Relaxed structures: Cmc21 MoP2(021) on Fm-3m TaN(100)

2 cells of MoP2(021) on 5 of TaN(100), with [100] along [011]; the film is strained by +3.5% and −1.7% in the plane and +0.0% along its normal. The learned potential PET-MAD placed the film on the substrate, for up to three pairs of terminations. DFT then relaxed up to 6 Å on each side of the interface, with the rest of the substrate held and the rest of the film rigid, and the same atoms of each slab alone.

The interface (16 Mo, 30 N, 32 P and 30 Ta atoms), relaxed in r2SCAN+rVV10:
108
Lattice="3.1032 0 0 0 15.5158 0 0 0 40.32" pbc="T T F"
N 2.826 3.003 6.582
N 2.826 6.106 6.582
N 2.826 9.209 6.582
N 2.826 12.312 6.582
N 2.826 15.415 6.582
Ta 1.272 1.448 6.944
Ta 1.272 4.551 6.944
Ta 1.272 7.654 6.944
Ta 1.272 10.757 6.944
Ta 1.272 13.86 6.944
Ta 2.865 3.025 8.869
Ta 2.865 6.128 8.869
Ta 2.865 9.231 8.869
Ta 2.865 12.334 8.869
Ta 2.865 15.437 8.869
N 1.314 1.476 9.12
N 1.314 4.58 9.12
N 1.314 7.683 9.12
N 1.314 10.786 9.12
N 1.314 13.889 9.12
N 2.802 3.011 11.124
N 2.802 6.114 11.124
N 2.802 9.217 11.124
N 2.802 12.32 11.124
N 2.802 15.423 11.124
Ta 1.259 1.462 11.335
Ta 1.259 4.565 11.335
Ta 1.259 7.668 11.335
Ta 1.259 10.771 11.335
Ta 1.259 13.874 11.335
Ta 3.05 6.16 13.289
Ta 2.971 12.486 13.333
Ta 2.975 15.357 13.34
N 1.43 1.426 13.445
N 1.474 7.716 13.409
Ta 2.985 3.038 13.53
N 1.471 4.629 13.461
Ta 2.989 9.297 13.505
N 1.427 10.91 13.463
N 1.419 13.92 13.864
N 2.941 6.154 15.535
Ta 1.353 7.761 15.532
Ta 1.379 1.633 15.616
Ta 1.351 4.513 15.584
Ta 1.373 10.722 15.635
N 2.952 12.326 15.691
N 2.954 15.513 15.699
N 2.921 3.092 15.831
N 2.921 9.239 15.817
Ta 1.409 13.911 16.03
N 1.386 7.567 17.587
N 1.384 1.622 17.666
N 1.385 4.616 17.747
N 1.386 10.775 17.701
Ta 2.947 12.437 17.947
Ta 2.943 15.478 18.005
Ta 2.937 9.182 18.139
Ta 2.938 6.103 18.226
Ta 2.936 3.076 18.397
N 1.387 13.819 18.614
P 2.933 1.22 20.103
P 1.382 8.979 20.056
P 2.934 4.693 20.457
Mo 2.933 7.217 20.604
Mo 1.382 14.897 20.559
Mo 1.382 2.832 21.112
Mo 2.933 10.49 21.136
P 1.38 12.442 21.327
P 1.38 7.22 22.528
P 2.933 15.051 22.489
P 2.931 1.728 22.798
P 1.379 9.439 22.768
P 2.929 4.567 23.549
P 1.378 12.363 23.518
Mo 1.378 2.823 24.346
Mo 2.93 10.582 24.345
Mo 1.378 6.127 24.784
Mo 2.93 13.917 24.765
P 1.378 0.345 25.127
P 2.929 8.096 25.122
P 2.929 2.985 26.256
P 1.377 10.743 26.256
P 2.93 5.172 26.445
P 1.378 12.93 26.445
P 1.376 0.33 27.286
P 2.927 8.088 27.286
Mo 1.377 6.267 28.053
Mo 2.928 14.025 28.053
Mo 2.928 1.865 28.514
Mo 1.377 9.623 28.514
P 1.378 3.805 28.858
P 2.93 11.563 28.858
P 2.927 6.45 29.976
P 1.375 14.208 29.976
P 1.378 0.869 30.216
P 2.929 8.627 30.216
P 1.378 3.777 30.988
P 2.93 11.535 30.988
Mo 2.93 1.98 31.792
Mo 1.379 9.738 31.792
Mo 2.932 5.301 32.195
Mo 1.38 13.058 32.195
P 1.378 7.194 32.488
P 2.929 14.952 32.488
P 1.383 4.11 33.687
P 2.934 11.868 33.687
P 1.379 1.928 33.776
P 2.93 9.686 33.776

The strained slab of Cmc21 MoP2(021) alone (16 Mo and 32 P atoms), relaxed in r2SCAN+rVV10:
48
Lattice="3.1032 0 0 0 15.5158 0 0 0 26.88" pbc="T T F"
P 2.902 1.195 6.485
P 1.351 8.953 6.485
Mo 2.902 7.259 7.297
Mo 1.351 15.017 7.297
Mo 1.351 2.712 7.743
Mo 2.902 10.47 7.743
P 2.902 4.744 7.833
P 1.351 12.502 7.833
P 1.351 7.346 9.129
P 2.902 15.104 9.129
P 2.902 1.751 9.321
P 1.351 9.508 9.321
P 2.902 4.684 10.048
P 1.351 12.442 10.048
Mo 1.351 2.903 10.881
Mo 2.902 10.661 10.881
Mo 1.351 6.212 11.342
Mo 2.902 13.97 11.342
P 1.351 0.416 11.68
P 2.902 8.174 11.68
P 2.902 3.047 12.803
P 1.351 10.805 12.803
P 2.903 5.234 12.992
P 1.352 12.992 12.992
P 1.349 0.392 13.833
P 2.901 8.15 13.833
Mo 1.35 6.329 14.6
Mo 2.902 14.087 14.6
Mo 2.902 1.927 15.06
Mo 1.35 9.685 15.06
P 1.351 3.867 15.404
P 2.903 11.625 15.404
P 2.9 6.512 16.523
P 1.348 14.27 16.523
P 1.351 0.931 16.763
P 2.903 8.689 16.763
P 1.352 3.839 17.535
P 2.903 11.597 17.535
Mo 2.904 2.042 18.339
Mo 1.352 9.8 18.339
Mo 2.905 5.363 18.742
Mo 1.354 13.121 18.742
P 1.351 7.256 19.035
P 2.903 15.014 19.035
P 1.356 4.172 20.233
P 2.908 11.93 20.233
P 1.352 1.99 20.322
P 2.904 9.748 20.322
